Relaxed structures from a DFT study of the intrinsic stacking fault on (111) in a random diamond-cubic Si0.167Ge0.833 alloy

They can include metastable forms and reference structures, such as a clean host or a free molecule. Learned potentials proposed many of the starting structures, and made any amorphous part.

The alloy (Ge120Si24), relaxed in r2SCAN:
144
Lattice="11.9517 -6.9003 0 0 13.8007 0 0 -2.3001 19.5545" pbc="T T T"
Ge 9.996 -5.78 0.431
Ge 3.974 -2.286 0.399
Ge 7.973 -2.307 0.413
Si 1.966 1.169 0.372
Ge 5.98 1.162 0.412
Ge 9.954 1.163 0.402
Ge 0.03 4.574 0.386
Ge 3.955 4.571 0.393
Si 7.973 4.599 0.422
Ge 11.948 4.655 0.433
Ge 5.978 8.04 0.39
Ge 1.977 8.058 0.379
Si 9.973 -5.802 2.846
Ge 11.943 -2.318 2.838
Ge 1.984 1.148 2.785
Ge 3.989 4.602 2.84
Ge 8.022 4.591 2.84
Si 11.917 4.637 2.848
Ge 5.987 8.048 2.834
Ge 1.965 8.066 2.831
Ge 3.967 -2.292 2.851
Ge 7.968 -2.32 2.86
Ge 6.02 1.173 2.869
Ge 9.926 1.178 2.856
Ge 8.014 -4.646 3.649
Ge 11.926 -4.64 3.646
Ge 1.942 -1.152 3.641
Ge 9.958 -1.142 3.649
Ge 3.98 2.291 3.645
Ge 11.925 2.358 3.644
Ge 6.004 5.742 3.642
Si 9.989 5.763 3.643
Ge 3.982 9.194 3.65
Ge 5.973 -1.149 3.692
Si 7.978 2.323 3.686
Ge 1.984 5.751 3.651
Ge 7.973 -4.641 6.105
Ge 9.945 -1.156 6.091
Ge 1.952 -1.123 6.1
Si 5.974 -1.148 6.095
Ge 0.006 2.253 6.107
Ge 3.999 2.294 6.094
Si 7.971 2.305 6.058
Ge 11.925 2.315 6.098
Ge 1.998 5.744 6.096
Ge 6.025 5.761 6.091
Ge 9.966 5.779 6.075
Ge 3.983 9.206 6.096
Si 11.938 -6.906 6.942
Ge 9.966 -3.465 6.909
Ge 5.986 -3.422 6.886
Ge 4 -0.021 6.895
Ge 7.933 0.027 6.868
Ge 11.945 -0.001 6.901
Ge 1.997 3.437 6.92
Ge 6.016 3.442 6.886
Ge 9.909 3.457 6.922
Ge 4.006 6.893 6.913
Si 7.988 6.891 6.898
Ge 1.978 10.362 6.898
Si 11.949 -6.901 9.314
Ge 5.981 -3.46 9.338
Ge 3.978 0.002 9.347
Ge 7.963 0.021 9.328
Ge 11.94 0.009 9.347
Ge 5.994 3.486 9.346
Si 9.914 3.483 9.341
Ge 7.99 6.852 9.308
Ge 1.975 10.357 9.34
Ge 9.975 -3.461 9.355
Ge 2.022 3.458 9.374
Ge 3.991 6.859 9.363
Ge 9.985 -5.782 10.146
Ge 9.953 1.207 10.14
Si 7.983 4.591 10.147
Ge 11.904 4.623 10.115
Ge 3.982 -2.305 10.167
Ge 7.975 -2.295 10.16
Ge 1.956 1.128 10.174
Ge 5.969 1.172 10.162
Ge 0.007 4.607 10.204
Si 4.004 4.587 10.16
Ge 1.993 8.046 10.153
Ge 6 8.025 10.155
Ge 9.947 -5.768 12.624
Ge 3.986 -2.293 12.632
Ge 7.98 -2.292 12.628
Si 1.968 1.147 12.607
Ge 5.964 1.197 12.627
Ge 9.966 1.155 12.61
Si 0.002 4.585 12.628
Ge 3.999 4.57 12.592
Ge 7.942 4.621 12.586
Ge 11.946 4.609 12.591
Ge 1.996 8.034 12.612
Ge 6.016 8.037 12.629
Ge 0.024 0.008 13.437
Ge 3.946 0.038 13.427
Ge 7.96 0.019 13.433
Ge 1.966 3.423 13.41
Si 5.98 3.471 13.411
Ge 9.953 3.466 13.433
Ge 0.004 6.856 13.437
Ge 3.997 6.885 13.431
Si 7.978 6.891 13.42
Ge 1.982 10.342 13.439
Ge 5.987 -3.45 13.473
Ge 9.992 -3.443 13.462
Ge 5.972 3.464 15.839
Ge 7.97 6.914 15.848
Si 5.991 -3.449 15.895
Si 9.986 -3.436 15.896
Ge 0.01 -0.004 15.907
Ge 3.979 0.001 15.897
Ge 7.975 -0.012 15.894
Ge 1.945 3.453 15.895
Ge 9.968 3.454 15.899
Ge 0.019 6.868 15.915
Ge 3.95 6.926 15.9
Ge 1.991 10.314 15.912
Ge 9.963 -5.717 16.69
Ge 4.017 -2.322 16.7
Ge 7.981 -2.34 16.68
Si 11.916 -2.317 16.695
Ge 9.969 1.145 16.714
Ge 5.984 1.16 16.704
Ge 3.964 4.605 16.687
Ge 7.966 4.608 16.707
Si 1.973 8.04 16.707
Ge 5.97 8.083 16.68
Ge 1.991 1.15 16.756
Ge 0.009 11.497 16.763
Ge 9.966 -5.77 19.146
Ge 7.966 -2.306 19.133
Ge 11.942 -2.314 19.106
Ge 3.973 4.584 19.134
Ge 1.973 8.068 19.117
Ge 5.976 8.053 19.131
Ge 3.955 -2.267 19.155
Si 1.991 1.111 19.16
Ge 6.005 1.176 19.161
Ge 9.942 1.187 19.163
Ge 7.984 4.564 19.163
Si 0.031 11.525 19.172

The alloy (Ge120Si24), relaxed in r2SCAN:
144
Lattice="11.9517 -6.9003 0 0 13.8007 0 1.992 1.1501 19.5551" pbc="T T T"
Ge 7.973 -2.309 0.412
Ge 11.982 -2.329 0.381
Si 1.964 1.165 0.373
Ge 5.977 1.158 0.415
Ge 9.951 1.161 0.402
Ge 3.951 4.567 0.389
Si 7.971 4.598 0.425
Ge 11.945 4.653 0.434
Ge 5.979 8.037 0.391
Ge 9.994 8.016 0.433
Ge 1.975 8.056 0.375
Ge 3.974 11.513 0.398
Ge 11.945 -2.318 2.833
Ge 1.984 1.147 2.786
Ge 3.986 4.601 2.837
Ge 8.022 4.591 2.842
Si 11.916 4.635 2.849
Ge 5.988 8.046 2.835
Si 9.971 7.997 2.848
Ge 1.964 8.065 2.828
Ge 3.967 11.509 2.85
Ge 7.968 -2.32 2.859
Ge 6.019 1.172 2.872
Ge 9.925 1.177 2.856
Ge 11.926 -4.639 3.644
Ge 9.96 -1.141 3.647
Ge 3.98 2.294 3.647
Ge 11.926 2.358 3.643
Ge 6.003 5.741 3.644
Si 9.989 5.763 3.646
Ge 3.983 9.195 3.647
Ge 8.015 9.157 3.648
Ge 1.942 12.649 3.641
Ge 5.975 -1.149 3.692
Si 7.978 2.324 3.687
Ge 1.983 5.753 3.65
Ge 11.959 -4.645 6.105
Ge 9.948 -1.153 6.089
Si 5.976 -1.146 6.095
Ge 3.999 2.299 6.095
Si 7.972 2.308 6.06
Ge 11.926 2.315 6.097
Ge 1.998 5.748 6.095
Ge 6.025 5.762 6.094
Ge 9.969 5.78 6.078
Ge 3.985 9.21 6.093
Ge 7.977 9.164 6.103
Ge 1.953 12.679 6.1
Ge 9.968 -3.462 6.906
Ge 4.001 -0.018 6.89
Ge 7.935 0.028 6.866
Ge 11.945 0 6.905
Ge 1.994 3.439 6.92
Ge 6.017 3.442 6.893
Ge 9.912 3.456 6.924
Ge 4.005 6.896 6.91
Si 7.989 6.895 6.895
Si 11.939 6.897 6.942
Ge 1.978 10.361 6.897
Ge 5.989 10.38 6.887
Ge 3.979 0.002 9.341
Ge 7.965 0.02 9.325
Si 9.917 3.481 9.344
Ge 7.991 6.855 9.303
Si 11.95 6.9 9.314
Ge 5.982 10.34 9.34
Ge 1.971 10.353 9.339
Ge 9.976 -3.457 9.351
Ge 11.938 0.009 9.354
Ge 2.018 3.459 9.374
Ge 5.995 3.482 9.356
Ge 3.987 6.862 9.359
Ge 9.95 1.204 10.149
Si 7.987 4.596 10.141
Ge 11.905 4.623 10.119
Ge 9.986 8.023 10.141
Ge 7.978 -2.291 10.162
Ge 11.957 -2.292 10.216
Ge 1.96 1.128 10.172
Ge 5.97 1.163 10.165
Si 4 4.59 10.151
Ge 1.991 8.044 10.16
Ge 5.998 8.022 10.153
Ge 3.978 11.495 10.155
Ge 8.009 -2.306 12.634
Si 11.924 -2.327 12.647
Si 1.974 1.146 12.604
Ge 5.97 1.152 12.63
Ge 9.962 1.152 12.622
Ge 3.965 4.585 12.575
Ge 7.976 4.647 12.574
Ge 11.954 4.617 12.597
Ge 1.986 8.031 12.623
Ge 6.012 8.03 12.628
Ge 9.952 8.073 12.62
Ge 3.985 11.502 12.615
Si 9.985 -3.444 13.415
Ge 3.94 0.02 13.434
Ge 1.957 3.421 13.408
Ge 5.98 3.472 13.423
Ge 9.961 3.469 13.428
Ge 3.989 6.883 13.437
Si 7.991 6.912 13.415
Ge 11.974 6.925 13.429
Ge 1.989 10.343 13.443
Ge 5.99 10.352 13.441
Ge 7.968 0.002 13.474
Ge 11.949 -0.048 13.468
Ge 9.962 -3.433 15.846
Ge 7.967 6.905 15.842
Ge 3.98 -0.032 15.909
Si 7.982 0.004 15.895
Si 11.971 0.008 15.9
Ge 1.995 3.44 15.888
Ge 9.966 3.441 15.891
Ge 5.982 3.453 15.893
Ge 3.94 6.903 15.909
Ge 11.967 6.902 15.897
Ge 2.01 10.323 15.919
Ge 5.942 10.38 15.909
Ge 7.964 -2.265 16.683
Ge 11.955 -2.271 16.695
Ge 6.008 1.13 16.698
Ge 9.97 1.113 16.68
Ge 3.982 4.592 16.742
Ge 7.98 4.608 16.714
Ge 11.959 4.595 16.718
Si 1.952 8.034 16.69
Ge 5.961 8.056 16.69
Ge 9.961 8.057 16.7
Si 3.965 11.495 16.709
Ge 2.001 1.148 16.767
Ge 7.969 -2.298 19.133
Ge 11.958 -2.325 19.15
Ge 9.956 1.144 19.133
Ge 1.979 8.036 19.102
Ge 5.967 8.033 19.136
Ge 3.964 11.519 19.118
Si 2.022 1.174 19.176
Ge 5.945 1.183 19.154
Si 3.981 4.555 19.151
Ge 7.997 4.623 19.168
Ge 11.931 4.636 19.165
Ge 9.977 8.013 19.159

The alloy (Ge120Si24), relaxed in r2SCAN:
144
Lattice="11.9517 -6.9003 0 0 13.8007 0 -1.992 1.1501 19.5541" pbc="T T T"
Ge 3.976 -2.288 0.402
Ge 7.975 -2.308 0.411
Si 1.966 1.165 0.375
Ge 5.981 1.159 0.418
Ge 9.953 1.16 0.403
Ge 0.035 4.571 0.381
Ge 3.957 4.567 0.391
Si 7.972 4.596 0.423
Ge 5.983 8.038 0.389
Ge 9.999 8.016 0.429
Ge 1.98 8.055 0.379
Ge -0.005 11.554 0.434
Ge 1.983 1.146 2.788
Ge -0.006 4.582 2.833
Ge 3.989 4.601 2.839
Ge 8.022 4.59 2.841
Ge 5.989 8.047 2.833
Si 9.974 7.997 2.845
Ge 1.966 8.065 2.83
Si -0.035 11.537 2.85
Ge 7.969 -2.319 2.858
Ge 6.02 1.172 2.872
Ge 9.926 1.177 2.856
Ge 3.968 11.509 2.851
Ge 9.959 -1.141 3.647
Ge -0.028 2.263 3.646
Ge 3.979 2.293 3.647
Ge 6.003 5.742 3.644
Si 9.987 5.764 3.646
Ge 3.982 9.196 3.647
Ge 8.014 9.156 3.647
Ge -0.026 9.259 3.642
Ge 1.942 12.648 3.643
Ge 5.973 -1.148 3.692
Si 7.977 2.324 3.688
Ge 1.982 5.751 3.65
Ge 9.946 -1.152 6.09
Ge 1.952 -1.123 6.101
Si 5.972 -1.145 6.094
Ge 0.004 2.256 6.108
Ge 3.996 2.297 6.095
Si 7.968 2.308 6.06
Ge 1.995 5.747 6.095
Ge 6.023 5.761 6.093
Ge 9.964 5.781 6.078
Ge -0.026 9.218 6.097
Ge 3.981 9.21 6.092
Ge 7.972 9.164 6.103
Ge 9.964 -3.46 6.909
Ge 5.986 -3.42 6.883
Ge 3.999 -0.02 6.895
Ge 7.932 0.027 6.865
Ge 1.996 3.438 6.921
Ge 6.014 3.441 6.893
Ge 9.911 3.456 6.918
Ge -0.007 6.903 6.905
Ge 4.004 6.897 6.905
Si 7.984 6.895 6.9
Ge 1.979 10.361 6.905
Si -0.011 13.796 6.939
Si 0.003 -0.003 9.309
Ge 3.977 0.001 9.348
Ge 7.961 0.019 9.324
Si 9.917 3.478 9.335
Ge 7.988 6.853 9.311
Ge 5.979 10.343 9.333
Ge 9.974 -3.456 9.354
Ge 2.024 3.458 9.375
Ge 5.993 3.482 9.357
Ge -0.011 6.914 9.353
Ge 3.988 6.865 9.351
Ge 1.975 10.354 9.35
Ge 9.946 1.203 10.141
Si 7.99 4.588 10.138
Ge 9.992 8.019 10.129
Ge -0.051 11.522 10.113
Ge 7.97 -2.292 10.164
Ge 1.959 1.127 10.181
Ge 5.969 1.162 10.168
Ge 0.009 4.609 10.202
Si 4.002 4.598 10.154
Ge 1.996 8.044 10.17
Ge 5.993 8.029 10.153
Ge 3.983 11.497 10.173
Ge 9.98 -5.75 12.598
Ge 4.008 -2.306 12.642
Ge 7.944 -2.314 12.637
Si 1.983 1.149 12.618
Ge 9.959 1.141 12.611
Ge 5.962 1.154 12.633
Si -0.003 4.59 12.625
Ge 3.975 4.634 12.581
Ge 7.979 4.606 12.569
Ge 2.014 8.02 12.639
Ge 5.955 8.068 12.628
Ge 0.005 11.506 12.588
Ge 9.984 -3.441 13.426
Ge 0.029 0.009 13.439
Ge 1.969 3.44 13.402
Ge 5.974 3.472 13.415
Ge 9.968 3.451 13.444
Ge 0 6.854 13.436
Si 3.994 6.901 13.416
Ge 7.977 6.91 13.425
Ge 1.992 10.342 13.435
Si 5.974 10.347 13.431
Ge 3.947 0.02 13.46
Ge 7.961 -0.001 13.48
Ge 3.98 6.903 15.842
Ge 9.969 -3.455 15.899
Ge 5.975 -3.434 15.856
Si 3.989 0.007 15.887
Si 7.988 0.016 15.907
Ge 1.994 3.441 15.881
Ge 5.986 3.443 15.881
Ge 9.98 3.427 15.92
Ge -0.048 6.902 15.91
Ge 7.983 6.898 15.893
Ge 1.952 10.381 15.904
Ge 0.009 13.764 15.912
Ge 3.975 -2.262 16.679
Ge 7.972 -2.267 16.693
Ge 2.025 1.129 16.71
Ge 5.981 1.115 16.674
Si 9.922 1.138 16.694
Ge 0.004 4.593 16.749
Ge 3.993 4.603 16.703
Ge 7.975 4.595 16.717
Ge 1.975 8.056 16.688
Ge 5.977 8.054 16.701
Si -0.018 11.494 16.715
Ge 9.973 -5.754 16.755
Ge 3.984 -2.296 19.13
Ge 7.976 -2.323 19.148
Ge 5.97 1.145 19.13
Ge 9.95 1.138 19.106
Ge 1.985 8.033 19.134
Ge -0.019 11.519 19.123
Si 9.993 -5.728 19.168
Ge 1.963 1.183 19.162
Si 0.004 4.555 19.155
Ge 4.013 4.621 19.16
Ge 7.948 4.635 19.165
Ge 5.995 8.011 19.159

The alloy (Ge120Si24), relaxed in r2SCAN:
144
Lattice="11.9517 -6.9003 0 0 13.8007 0 1.992 1.1501 19.5546" pbc="T T T"
Ge 7.969 -2.31 0.421
Ge 11.987 -2.326 0.384
Si 1.96 1.171 0.377
Ge 5.973 1.154 0.42
Ge 9.954 1.163 0.408
Ge 3.953 4.568 0.395
Si 7.971 4.594 0.426
Ge 11.948 4.656 0.435
Ge 5.983 8.036 0.396
Ge 9.996 8.018 0.444
Ge 1.985 8.062 0.385
Ge 3.976 11.513 0.408
Ge 11.945 -2.318 2.837
Ge 1.98 1.149 2.79
Ge 3.986 4.602 2.842
Ge 8.022 4.588 2.844
Ge 5.987 8.046 2.84
Ge 1.968 8.069 2.837
Ge 7.965 -2.321 2.867
Ge 6.015 1.169 2.876
Ge 9.926 1.178 2.861
Si 11.916 4.635 2.851
Si 9.972 7.996 2.857
Ge 3.967 11.508 2.858
Ge 9.958 -1.142 3.649
Ge 11.925 2.359 3.649
Ge 6.002 5.739 3.646
Si 9.987 5.76 3.65
Ge 1.94 12.649 3.643
Ge 11.923 -4.638 3.654
Ge 5.972 -1.151 3.7
Ge 3.976 2.292 3.65
Si 7.975 2.321 3.691
Ge 1.982 5.752 3.655
Ge 3.983 9.195 3.656
Ge 8.013 9.155 3.656
Ge 11.957 -4.643 6.116
Ge 9.947 -1.154 6.092
Si 5.973 -1.148 6.102
Ge 3.996 2.297 6.098
Si 7.969 2.304 6.064
Ge 11.925 2.317 6.103
Ge 1.997 5.748 6.1
Ge 6.023 5.758 6.096
Ge 9.965 5.778 6.082
Ge 3.984 9.209 6.101
Ge 7.974 9.163 6.112
Ge 1.951 12.679 6.102
Ge 9.967 -3.459 6.916
Ge 3.999 -0.02 6.895
Ge 7.935 0.025 6.872
Ge 11.945 0.001 6.908
Ge 1.998 3.441 6.929
Ge 6.015 3.439 6.896
Ge 9.909 3.455 6.928
Ge 4.007 6.896 6.915
Si 7.986 6.892 6.901
Si 11.938 6.897 6.943
Ge 1.98 10.364 6.904
Ge 5.988 10.379 6.895
Ge 3.976 0.002 9.345
Ge 7.965 0.016 9.332
Si 9.915 3.48 9.349
Ge 7.989 6.852 9.31
Si 11.949 6.901 9.315
Ge 5.983 10.339 9.347
Ge 1.976 10.36 9.346
Ge 9.978 -3.453 9.362
Ge 11.944 0.013 9.355
Ge 2.023 3.462 9.385
Ge 5.992 3.477 9.36
Ge 3.994 6.863 9.364
Ge 9.951 1.202 10.145
Si 7.981 4.589 10.144
Ge 11.903 4.624 10.118
Ge 9.984 8.023 10.136
Ge 7.974 -2.295 10.171
Ge 11.962 -2.287 10.213
Ge 1.957 1.129 10.171
Ge 5.968 1.156 10.167
Si 4.006 4.594 10.161
Ge 1.999 8.05 10.156
Ge 6 8.023 10.163
Ge 3.984 11.498 10.163
Ge 7.976 -2.336 12.627
Si 11.965 -2.301 12.62
Ge 5.964 1.133 12.613
Ge 9.956 1.143 12.598
Si 1.979 1.157 12.583
Ge 4.009 4.614 12.571
Ge 7.938 4.618 12.557
Ge 11.942 4.623 12.578
Ge 1.993 8.048 12.598
Ge 6.014 8.027 12.624
Ge 9.952 8.071 12.591
Ge 3.982 11.505 12.608
Ge 11.979 -4.585 13.391
Ge 9.992 -1.177 13.44
Ge 3.946 2.292 13.39
Ge 7.956 2.31 13.407
Ge 11.953 2.313 13.411
Ge 1.982 5.736 13.408
Si 5.976 5.741 13.399
Ge 9.941 5.76 13.401
Ge 3.992 9.195 13.425
Si 7.98 9.186 13.404
Ge 1.987 12.695 13.409
Ge 5.979 -1.166 13.469
Ge 5.975 5.741 15.831
Ge 7.972 9.209 15.83
Ge 11.961 -4.595 15.868
Si 5.948 -1.17 15.895
Si 9.949 -1.155 15.868
Ge 3.97 2.297 15.864
Ge 7.967 2.282 15.871
Ge 11.98 2.28 15.881
Ge 9.969 5.741 15.861
Ge 1.986 5.786 15.885
Ge 3.958 9.23 15.896
Ge 2.03 12.651 15.886
Ge 7.959 -2.27 16.655
Ge 11.917 -2.279 16.689
Ge 5.963 1.114 16.682
Ge 9.969 1.11 16.673
Ge 1.993 1.153 16.747
Ge 3.981 4.6 16.716
Ge 7.973 4.593 16.698
Ge 11.972 4.596 16.697
Ge 9.963 8.047 16.691
Si 1.999 8.063 16.684
Ge 5.972 8.054 16.666
Si 4.007 11.518 16.683
Ge 7.966 -2.301 19.128
Ge 9.955 1.142 19.141
Si 3.986 4.56 19.146
Ge 1.988 8.044 19.111
Ge 5.971 8.033 19.132
Ge 3.969 11.524 19.115
Ge 11.956 -2.322 19.159
Si 2.021 1.178 19.175
Ge 5.936 1.18 19.157
Ge 7.994 4.618 19.169
Ge 11.934 4.637 19.163
Ge 9.982 8.01 19.166

The alloy (Ge120Si24), relaxed in r2SCAN:
144
Lattice="11.9517 -6.9003 0 0 13.8007 0 -1.992 1.1501 19.5541" pbc="T T T"
Ge 3.974 -2.284 0.408
Ge 7.976 -2.311 0.417
Si 1.957 1.173 0.38
Ge 5.976 1.158 0.425
Ge 9.954 1.159 0.403
Ge 0.031 4.573 0.394
Ge 3.954 4.566 0.39
Si 7.972 4.591 0.43
Ge 5.987 8.033 0.394
Ge 9.998 8.016 0.436
Ge 1.978 8.06 0.393
Ge -0.007 11.557 0.431
Ge 1.98 1.15 2.793
Ge -0.007 4.583 2.844
Ge 3.989 4.599 2.839
Ge 8.022 4.587 2.846
Ge 5.992 8.043 2.839
Ge 1.966 8.067 2.842
Si -0.035 11.537 2.848
Ge 7.972 -2.321 2.864
Ge 6.018 1.171 2.88
Ge 9.929 1.177 2.858
Si 9.974 7.997 2.852
Ge 3.967 11.508 2.858
Ge 6.004 5.738 3.648
Si 9.989 5.761 3.647
Ge -0.025 9.261 3.649
Ge 1.942 12.65 3.645
Ge 5.976 -1.151 3.697
Ge 9.961 -1.141 3.653
Ge -0.027 2.263 3.656
Ge 3.978 2.292 3.653
Si 7.979 2.32 3.692
Ge 1.986 5.75 3.656
Ge 3.987 9.194 3.654
Ge 8.017 9.155 3.654
Ge 9.948 -1.153 6.095
Ge 1.951 -1.122 6.104
Si 5.974 -1.148 6.099
Ge 0.006 2.257 6.116
Ge 3.996 2.297 6.101
Si 7.97 2.303 6.064
Ge 2 5.747 6.101
Ge 6.023 5.758 6.098
Ge 9.967 5.778 6.078
Ge -0.026 9.218 6.103
Ge 3.985 9.209 6.101
Ge 7.975 9.162 6.11
Ge 9.965 -3.46 6.915
Ge 5.988 -3.42 6.895
Ge 3.998 -0.02 6.896
Ge 7.933 0.024 6.872
Ge 1.995 3.441 6.932
Ge 6.015 3.439 6.896
Ge 9.907 3.456 6.925
Ge -0.006 6.903 6.907
Ge 4.006 6.897 6.918
Si 7.986 6.891 6.898
Ge 1.979 10.363 6.906
Si -0.015 13.797 6.944
Ge 3.972 0.003 9.348
Ge 7.962 0.015 9.331
Si 9.912 3.479 9.344
Ge 7.988 6.849 9.306
Ge 5.981 10.342 9.348
Ge 1.971 10.36 9.35
Si -0.006 13.802 9.315
Ge 9.973 -3.456 9.36
Ge 2.018 3.463 9.387
Ge 5.992 3.478 9.36
Ge -0.011 6.914 9.354
Ge 3.989 6.866 9.367
Ge 9.949 1.201 10.141
Si 7.984 4.589 10.147
Ge 9.981 8.021 10.137
Ge -0.054 11.525 10.114
Ge 7.976 -2.295 10.174
Ge 1.953 1.13 10.175
Ge 5.969 1.158 10.165
Ge 0.004 4.614 10.21
Si 4.004 4.594 10.158
Ge 6.003 8.023 10.154
Ge 1.993 8.051 10.165
Ge 3.981 11.5 10.169
Ge 9.951 -5.73 12.593
Ge 3.981 -2.297 12.615
Ge 7.983 -2.336 12.631
Ge 5.97 1.134 12.609
Ge 9.956 1.144 12.593
Si 1.975 1.158 12.589
Si 0.006 4.603 12.616
Ge 4.011 4.614 12.566
Ge 7.947 4.618 12.563
Ge 1.988 8.048 12.611
Ge 6.021 8.027 12.611
Ge -0.017 11.525 12.571
Ge 1.976 -1.11 13.405
Ge 0.019 2.323 13.391
Ge 3.951 2.29 13.383
Ge 7.962 2.308 13.413
Ge 1.978 5.728 13.401
Si 5.981 5.742 13.384
Ge 9.945 5.766 13.422
Ge -0.009 9.221 13.417
Ge 4.002 9.186 13.414
Si 7.982 9.185 13.409
Ge 5.987 -1.166 13.459
Ge 9.995 -1.169 13.455
Ge 7.985 -4.592 15.838
Ge 5.992 5.735 15.809
Si 5.981 -1.156 15.879
Si 9.961 -1.113 15.892
Ge -0.01 2.32 15.866
Ge 3.979 2.286 15.856
Ge 7.995 2.268 15.881
Ge 1.979 5.747 15.873
Ge 9.986 5.74 15.892
Ge -0.04 9.219 15.892
Ge 3.994 9.202 15.877
Ge 1.956 12.637 15.88
Ge 9.965 -5.747 16.731
Ge 4.006 -2.279 16.674
Ge 7.975 -2.266 16.667
Ge 5.978 1.112 16.67
Si 9.962 1.125 16.674
Ge 1.977 1.155 16.703
Ge -0.039 4.624 16.723
Ge 3.996 4.599 16.685
Ge 7.977 4.586 16.693
Ge 5.996 8.036 16.683
Ge 1.981 8.062 16.681
Si -0.009 11.496 16.695
Ge 3.984 -2.299 19.14
Ge 7.979 -2.324 19.144
Ge 5.967 1.143 19.139
Ge 9.956 1.137 19.106
Ge 1.981 8.037 19.143
Ge -0.018 11.521 19.122
Si 9.99 -5.722 19.164
Ge 1.953 1.189 19.17
Si -0.006 4.563 19.151
Ge 4.016 4.618 19.161
Ge 7.946 4.635 19.16
Ge 6.003 8.002 19.16

The alloy (Ge120Si24), relaxed in r2SCAN:
144
Lattice="11.9517 -6.9003 0 0 13.8007 0 0 -2.3001 19.5544" pbc="T T T"
Ge 9.996 -5.784 0.441
Ge 3.977 -2.286 0.399
Ge 7.972 -2.307 0.409
Si 1.961 1.171 0.381
Ge 5.978 1.155 0.428
Ge 9.952 1.163 0.415
Ge 0.032 4.579 0.39
Ge 3.955 4.568 0.393
Si 7.97 4.587 0.421
Ge 11.945 4.653 0.432
Ge 5.981 8.033 0.403
Ge 1.98 8.061 0.39
Ge 11.945 -2.314 2.841
Ge 1.981 1.15 2.793
Ge 3.989 4.602 2.841
Ge 8.022 4.586 2.841
Si 11.915 4.636 2.848
Ge 5.988 8.046 2.845
Ge 1.967 8.069 2.84
Si 9.973 -5.803 2.855
Ge 3.967 -2.29 2.852
Ge 7.967 -2.316 2.858
Ge 6.018 1.171 2.882
Ge 9.926 1.18 2.867
Ge 1.94 -1.15 3.642
Ge 6.005 5.74 3.648
Si 9.987 5.762 3.648
Ge 8.015 -4.641 3.651
Ge 11.925 -4.634 3.654
Ge 5.973 -1.149 3.698
Ge 9.958 -1.139 3.652
Ge 3.978 2.295 3.652
Si 7.976 2.324 3.696
Ge 11.926 2.362 3.65
Ge 1.985 5.754 3.656
Ge 3.984 9.199 3.655
Ge 7.974 -4.636 6.108
Ge 9.946 -1.154 6.093
Ge 1.95 -1.122 6.101
Si 5.973 -1.148 6.101
Ge 0.006 2.258 6.115
Ge 3.997 2.297 6.1
Si 7.968 2.306 6.068
Ge 11.926 2.318 6.104
Ge 1.999 5.747 6.1
Ge 6.025 5.759 6.098
Ge 9.966 5.778 6.08
Ge 3.984 9.211 6.102
Si 11.937 -6.905 6.943
Ge 9.966 -3.462 6.915
Ge 5.988 -3.423 6.896
Ge 3.998 -0.022 6.895
Ge 7.934 0.024 6.872
Ge 11.945 0 6.905
Ge 1.998 3.44 6.93
Ge 6.014 3.439 6.899
Ge 9.909 3.454 6.928
Ge 4.007 6.895 6.914
Si 7.987 6.892 6.899
Ge 1.979 10.364 6.906
Si 11.947 -6.902 9.315
Ge 5.982 -3.462 9.348
Ge 3.972 -0.001 9.346
Ge 7.964 0.014 9.331
Si 9.914 3.476 9.347
Ge 7.99 6.85 9.309
Ge 1.974 10.358 9.349
Ge 9.976 -3.459 9.361
Ge 11.942 0.01 9.35
Ge 2.022 3.46 9.385
Ge 5.99 3.476 9.363
Ge 3.992 6.86 9.364
Ge 9.984 -5.781 10.142
Ge 9.953 1.199 10.145
Si 7.983 4.589 10.143
Ge 11.9 4.623 10.116
Ge 3.983 -2.304 10.17
Ge 7.976 -2.296 10.17
Ge 1.954 1.129 10.173
Ge 5.967 1.155 10.162
Ge 0.008 4.611 10.207
Si 4.003 4.593 10.166
Ge 1.995 8.047 10.154
Ge 6 8.021 10.158
Ge 9.954 -5.73 12.601
Ge 3.981 -2.295 12.617
Ge 7.982 -2.334 12.626
Ge 5.966 1.133 12.605
Ge 9.961 1.142 12.599
Si 1.976 1.158 12.587
Si 0.012 4.601 12.611
Ge 4.008 4.613 12.578
Ge 7.944 4.619 12.557
Ge 11.938 4.623 12.574
Ge 1.99 8.048 12.596
Ge 6.015 8.027 12.616
Si 7.978 -4.613 13.4
Ge 9.999 -1.177 13.448
Ge 1.978 -1.107 13.403
Ge 0.026 2.325 13.399
Ge 3.949 2.286 13.39
Ge 7.959 2.308 13.398
Ge 1.974 5.737 13.407
Si 5.981 5.742 13.393
Ge 9.944 5.758 13.416
Ge 0.002 9.219 13.416
Ge 3.991 9.188 13.419
Ge 5.987 -1.164 13.462
Ge 7.965 -4.591 15.824
Ge 5.976 5.735 15.823
Si 5.99 -1.153 15.883
Si 9.985 -1.165 15.882
Ge 1.991 -1.135 15.875
Ge 0.002 2.349 15.88
Ge 3.975 2.288 15.866
Ge 7.981 2.278 15.859
Ge 9.967 5.742 15.882
Ge 1.944 5.771 15.885
Ge 0.028 9.19 15.889
Ge 3.952 9.189 15.887
Ge 9.958 -5.741 16.685
Ge 4.014 -2.28 16.687
Ge 7.981 -2.272 16.657
Si 11.917 -2.273 16.681
Ge 5.983 1.119 16.683
Ge 9.978 1.111 16.682
Ge 1.981 1.162 16.736
Ge 3.966 4.604 16.67
Ge 7.968 4.58 16.7
Ge 5.974 8.045 16.665
Si 1.985 8.051 16.69
Ge 0.013 11.495 16.745
Ge 7.965 -2.3 19.131
Ge 11.942 -2.303 19.111
Ge 3.975 4.587 19.137
Ge 5.977 8.044 19.132
Ge 1.974 8.07 19.118
Ge 9.969 -5.773 19.155
Ge 3.95 -2.261 19.161
Si 1.989 1.112 19.159
Ge 6.002 1.162 19.16
Ge 9.941 1.179 19.154
Ge 7.985 4.555 19.173
Si 0.031 11.526 19.174
